Relaxed structures: C2/c YNbO4(22-1) on P-3m1 SrMg2As2(0001)

2 cells of YNbO4(22-1) on 6 of SrMg2As2(0001), with [102] along [1-100]; the film is strained by +2.3% and −0.3% in the plane and −0.5% along its normal. The learned potential PET-MAD placed the film on the substrate, for up to three pairs of terminations. DFT then relaxed up to 6 Å on each side of the interface, with the rest of the substrate held and the rest of the film rigid, and the same atoms of each slab alone.

The interface (36 As, 36 Mg, 28 Nb, 112 O, 18 Sr and 28 Y atoms), relaxed in r2SCAN+rVV10:
258
Lattice="0 7.6245 0 -13.2059 0 0 0 0 56" pbc="T T F"
Mg -11.009 1.274 6.832
Mg -6.607 1.274 6.832
Mg -2.205 1.274 6.832
Mg -8.808 5.087 6.832
Mg -4.406 5.087 6.832
Mg -0.004 5.087 6.832
As -8.807 2.544 7.418
As -4.405 2.544 7.418
As -0.003 2.544 7.418
As -11.008 6.356 7.418
As -6.606 6.356 7.418
As -2.204 6.356 7.418
Sr -8.803 0.004 9.429
Sr -4.401 0.004 9.429
Sr 0.001 0.004 9.429
Sr -11.004 3.816 9.429
Sr -6.602 3.816 9.429
Sr -2.2 3.816 9.429
As -11.005 1.271 11.348
As -6.603 1.271 11.348
As -2.201 1.271 11.348
As -8.804 5.083 11.348
As -4.402 5.083 11.348
As 0 5.083 11.348
Mg -8.804 2.542 12.154
Mg -4.402 2.542 12.154
Mg 0 2.542 12.154
Mg -11.005 6.354 12.154
Mg -6.603 6.354 12.154
Mg -2.201 6.354 12.154
Mg -11.005 1.271 14.053
Mg -6.603 1.271 14.053
Mg -2.201 1.271 14.053
Mg -8.804 5.083 14.053
Mg -4.402 5.083 14.053
Mg 0 5.083 14.053
As -8.804 2.542 14.859
As -4.402 2.542 14.859
As 0 2.542 14.859
As -11.005 6.354 14.859
As -6.603 6.354 14.859
As -2.201 6.354 14.859
Sr -8.804 0 16.798
Sr -4.402 0 16.798
Sr 0 0 16.798
Sr -11.005 3.812 16.798
Sr -6.603 3.812 16.798
Sr -2.201 3.812 16.798
As -11.005 1.271 18.736
As -6.603 1.271 18.736
As -2.201 1.271 18.736
As -8.804 5.083 18.736
As -4.402 5.083 18.736
As 0 5.083 18.736
Mg -8.804 2.542 19.543
Mg -4.402 2.542 19.543
Mg 0 2.542 19.543
Mg -11.005 6.354 19.543
Mg -6.603 6.354 19.543
Mg -2.201 6.354 19.543
Mg -11.005 1.271 21.442
Mg -6.603 1.271 21.442
Mg -2.201 1.271 21.442
Mg -8.804 5.083 21.442
Mg -4.402 5.083 21.442
Mg 0 5.083 21.442
As -4.41 2.552 22.212
As -2.191 6.348 22.2
As -13.18 2.571 22.267
As -8.813 2.56 22.285
As -10.997 6.342 22.267
As -6.628 6.312 22.267
Sr -4.385 7.583 24.049
Sr -13.197 0.013 24.168
Sr -8.874 0.05 24.178
Sr -6.532 3.671 24.185
Sr -2.236 3.914 24.173
Sr -10.988 3.883 24.336
As -2.28 1.343 25.643
As -6.557 1.055 25.859
As -10.992 1.376 26.172
As -0.081 5.276 26.402
As -4.313 4.967 26.461
Mg -0.126 2.58 26.597
Mg -6.535 6.249 26.611
Mg -4.426 2.34 26.877
Mg -2.294 6.719 26.862
Mg -11.134 6.596 27.074
Mg -8.611 2.07 27.196
As -8.881 5.16 27.172
O -7.116 2.814 28.247
O -0.83 2.511 28.345
O -2.324 7.535 28.769
O -4.327 2.193 28.901
O -8.895 0.844 29.048
O -11.435 6.856 29.169
O -11.42 2.625 29.368
O -4.97 6.699 29.427
Nb -3.847 0.551 29.683
Nb -10.631 0.943 29.661
Y -3.97 4.503 29.743
Y -10.532 4.668 29.777
Y -0.505 6.599 29.777
Y -7.245 6.675 29.824
Nb -7.147 2.757 29.997
Nb -0.39 2.774 30.012
O -12.847 4.584 30.25
O -6.194 4.424 30.26
O -13.149 0.95 30.545
O -6.508 1.011 30.53
O -8.884 3.243 30.516
O -2.174 3.244 30.533
O -9.162 6.228 30.929
O -2.573 6.167 30.934
O -10.509 1.09 31.51
O -3.814 1.06 31.48
O -4.277 4.231 32.009
O -10.872 4.316 32.039
O -6.673 6.312 32.043
O -0.074 6.349 32.076
O -0.181 2.879 32.344
O -6.838 2.873 32.378
Nb -12.615 4.618 32.599
Nb -6.007 4.582 32.596
Y -5.812 0.759 32.734
Y -9.229 2.68 32.726
Y -2.592 2.671 32.7
Y -12.442 0.766 32.76
Nb -9.042 6.471 32.804
Nb -2.424 6.466 32.789
O -8.239 0.55 33.144
O -1.637 0.556 33.162
O -8.43 4.757 33.379
O -1.806 4.752 33.369
O -4.162 6.749 33.393
O -10.768 6.78 33.412
O -11.105 2.291 33.962
O -4.495 2.276 33.956
O -12.491 4.855 34.423
O -5.888 4.855 34.423
O -12.847 0.343 34.963
O -6.244 0.343 34.963
O -8.59 2.416 35.003
O -1.987 2.416 35.003
O -8.75 6.565 35.232
O -2.147 6.565 35.232
Nb -7.976 0.671 35.541
Nb -1.373 0.671 35.541
Y -11.151 6.372 35.645
Y -4.548 6.372 35.645
Y -7.774 4.474 35.681
Y -1.171 4.474 35.681
Nb -10.947 2.55 35.788
Nb -4.345 2.55 35.788
O -10.174 4.282 36.091
O -3.571 4.282 36.091
O -10.334 0.805 36.324
O -3.731 0.805 36.324
O -12.68 2.878 36.361
O -6.077 2.878 36.361
O -13.038 5.991 36.904
O -6.435 5.991 36.904
O -7.823 0.94 37.367
O -1.22 0.94 37.367
O -8.18 4.053 37.907
O -1.577 4.053 37.907
O -10.525 6.126 37.947
O -3.922 6.126 37.947
O -10.686 2.651 38.176
O -4.083 2.651 38.176
Nb -9.911 4.381 38.485
Nb -3.308 4.381 38.485
Y -9.71 0.559 38.626
Y -3.107 0.559 38.626
Y -13.087 2.457 38.589
Y -6.484 2.457 38.589
Nb -12.883 6.26 38.732
Nb -6.28 6.26 38.732
O -12.11 0.368 39.035
O -5.506 0.368 39.035
O -12.27 4.514 39.269
O -5.667 4.514 39.269
O -8.013 6.587 39.306
O -1.41 6.587 39.306
O -8.37 2.077 39.848
O -1.767 2.077 39.848
O -9.759 4.65 40.312
O -3.156 4.65 40.312
O -10.115 0.138 40.852
O -3.512 0.138 40.852
O -12.461 2.211 40.891
O -5.858 2.211 40.891
O -12.621 6.36 41.12
O -6.018 6.36 41.12
Nb -11.847 0.466 41.429
Nb -5.244 0.466 41.429
Y -8.419 6.167 41.533
Y -1.816 6.167 41.533
Y -11.645 4.269 41.57
Y -5.042 4.269 41.57
Nb -8.216 2.345 41.676
Nb -1.613 2.345 41.676
O -7.442 4.077 41.979
O -0.839 4.077 41.979
O -7.602 0.599 42.213
O -0.999 0.599 42.213
O -9.948 2.672 42.25
O -3.345 2.672 42.25
O -10.306 5.786 42.792
O -3.703 5.786 42.792
O -11.694 0.735 43.256
O -5.091 0.735 43.256
O -12.036 3.874 43.808
O -5.434 3.874 43.808
O -7.795 5.888 43.849
O -1.192 5.888 43.849
O -7.953 2.462 44.079
O -1.35 2.462 44.079
Nb -7.155 4.171 44.414
Nb -0.552 4.171 44.414
Y -7.002 0.359 44.532
Y -0.4 0.359 44.532
Y -10.363 2.21 44.469
Y -3.76 2.21 44.469
Nb -10.109 6.06 44.599
Nb -3.506 6.06 44.599
O -9.35 0.144 44.809
O -2.747 0.144 44.809
O -9.536 4.282 45.155
O -2.933 4.282 45.155
O -11.859 6.421 45.18
O -5.256 6.421 45.18
O -12.309 1.931 45.702
O -5.706 1.931 45.702
O -7.048 4.538 46.262
O -0.445 4.538 46.262
O -9.725 1.967 46.766
O -3.122 1.967 46.766
O -7.371 7.421 46.757
O -0.768 7.421 46.757
O -9.901 6.107 47.028
O -3.298 6.107 47.028
Y -9.031 3.922 47.318
Y -2.428 3.922 47.318
Y -12.165 6.077 47.301
Y -5.562 6.077 47.301
Nb -9.093 0.22 47.485
Nb -2.49 0.22 47.485
Nb -12.195 2.205 47.545
Nb -5.592 2.205 47.545
O -11.302 3.888 47.932
O -4.699 3.888 47.932
O -11.546 0.51 48.114
O -4.943 0.51 48.114
O -7.293 2.57 48.126
O -0.69 2.57 48.126
O -8.807 0.09 49.176
O -2.204 0.09 49.176

The strained slab of C2/c YNbO4(22-1) alone (28 Nb, 112 O and 28 Y atoms), relaxed in r2SCAN+rVV10:
168
Lattice="0 7.6245 0 -13.2059 0 0 0 0 34.56" pbc="T T F"
O -7.375 2.896 6.722
O -0.773 2.896 6.722
O -8.907 0.474 7.774
O -2.304 0.474 7.774
O -11.28 2.518 7.82
O -4.677 2.518 7.82
O -11.499 6.778 7.975
O -4.896 6.778 7.975
Nb -10.604 0.824 8.36
Nb -4.001 0.824 8.36
Nb -7.094 2.796 8.414
Nb -0.491 2.796 8.414
Y -10.637 4.578 8.584
Y -4.034 4.578 8.584
Y -7.168 6.728 8.564
Y -0.565 6.728 8.564
O -12.907 4.548 8.871
O -6.304 4.548 8.871
O -13.088 1.051 9.144
O -6.485 1.051 9.144
O -8.826 3.23 9.125
O -2.223 3.23 9.125
O -9.157 6.124 9.63
O -2.554 6.124 9.63
O -10.483 1.084 10.204
O -3.88 1.084 10.204
O -10.946 4.241 10.708
O -4.343 4.241 10.708
O -6.679 6.373 10.736
O -0.076 6.373 10.736
O -6.85 2.881 11.082
O -0.247 2.881 11.082
Nb -12.699 4.596 11.286
Nb -6.096 4.596 11.286
Y -12.44 0.815 11.417
Y -5.837 0.815 11.417
Y -9.194 2.669 11.352
Y -2.591 2.669 11.352
Nb -9.052 6.485 11.477
Nb -2.449 6.485 11.477
O -8.251 0.567 11.817
O -1.648 0.567 11.817
O -8.408 4.764 12.039
O -1.805 4.764 12.039
O -10.779 6.764 12.078
O -4.176 6.764 12.078
O -11.098 2.292 12.636
O -4.495 2.292 12.636
O -12.502 4.866 13.096
O -5.899 4.866 13.096
O -12.859 0.355 13.636
O -6.256 0.355 13.636
O -8.602 2.427 13.675
O -1.999 2.427 13.675
O -8.762 6.577 13.905
O -2.159 6.577 13.905
Nb -7.988 0.682 14.213
Nb -1.385 0.682 14.213
Y -11.163 6.383 14.318
Y -4.56 6.383 14.318
Y -7.786 4.486 14.354
Y -1.183 4.486 14.354
Nb -10.959 2.562 14.46
Nb -4.356 2.562 14.46
O -10.186 4.294 14.764
O -3.583 4.294 14.764
O -10.346 0.816 14.997
O -3.743 0.816 14.997
O -12.692 2.889 15.034
O -6.089 2.889 15.034
O -13.05 6.003 15.576
O -6.447 6.003 15.576
O -7.835 0.951 16.04
O -1.232 0.951 16.04
O -8.191 4.064 16.58
O -1.588 4.064 16.58
O -10.537 6.137 16.619
O -3.934 6.137 16.619
O -10.698 2.662 16.849
O -4.095 2.662 16.849
Nb -9.923 4.392 17.157
Nb -3.32 4.392 17.157
Y -9.722 0.571 17.298
Y -3.119 0.571 17.298
Y -13.099 2.468 17.262
Y -6.496 2.468 17.262
Nb -12.895 6.271 17.405
Nb -6.292 6.271 17.405
O -12.121 0.379 17.708
O -5.518 0.379 17.708
O -12.282 4.525 17.941
O -5.679 4.525 17.941
O -8.025 6.598 17.978
O -1.422 6.598 17.978
O -8.382 2.088 18.52
O -1.779 2.088 18.52
O -9.771 4.661 18.984
O -3.167 4.661 18.984
O -10.127 0.149 19.524
O -3.524 0.149 19.524
O -12.473 2.222 19.564
O -5.87 2.222 19.564
O -12.633 6.371 19.793
O -6.03 6.371 19.793
Nb -11.859 0.477 20.101
Nb -5.256 0.477 20.101
Y -11.657 4.28 20.242
Y -5.054 4.28 20.242
Y -8.431 6.178 20.206
Y -1.828 6.178 20.206
Nb -8.227 2.356 20.349
Nb -1.624 2.356 20.349
O -7.454 4.089 20.652
O -0.851 4.089 20.652
O -7.614 0.611 20.885
O -1.011 0.611 20.885
O -9.96 2.684 20.922
O -3.357 2.684 20.922
O -10.318 5.797 21.465
O -3.715 5.797 21.465
O -11.706 0.746 21.928
O -5.103 0.746 21.928
O -12.048 3.885 22.481
O -5.445 3.885 22.481
O -7.806 5.899 22.521
O -1.203 5.899 22.521
O -7.964 2.473 22.751
O -1.361 2.473 22.751
Y -10.375 2.221 23.142
Y -3.772 2.221 23.142
Nb -7.166 4.182 23.086
Nb -0.563 4.182 23.086
Y -7.014 0.37 23.205
Y -0.411 0.37 23.205
Nb -10.121 6.071 23.272
Nb -3.518 6.071 23.272
O -9.362 0.156 23.482
O -2.759 0.156 23.482
O -9.548 4.293 23.828
O -2.945 4.293 23.828
O -11.871 6.433 23.853
O -5.268 6.433 23.853
O -12.321 1.942 24.375
O -5.718 1.942 24.375
O -7.06 4.549 24.934
O -0.457 4.549 24.934
O -9.736 1.978 25.439
O -3.133 1.978 25.439
O -7.383 7.432 25.43
O -0.78 7.432 25.43
O -9.913 6.119 25.7
O -3.31 6.119 25.7
Y -9.043 3.934 25.991
Y -2.44 3.934 25.991
Y -12.177 6.088 25.973
Y -5.574 6.088 25.973
Nb -9.105 0.231 26.158
Nb -2.502 0.231 26.158
Nb -12.206 2.216 26.217
Nb -5.603 2.216 26.217
O -11.314 3.899 26.604
O -4.711 3.899 26.604
O -11.557 0.522 26.787
O -4.954 0.522 26.787
O -7.305 2.581 26.798
O -0.702 2.581 26.798
O -8.819 0.101 27.849
O -2.216 0.101 27.849
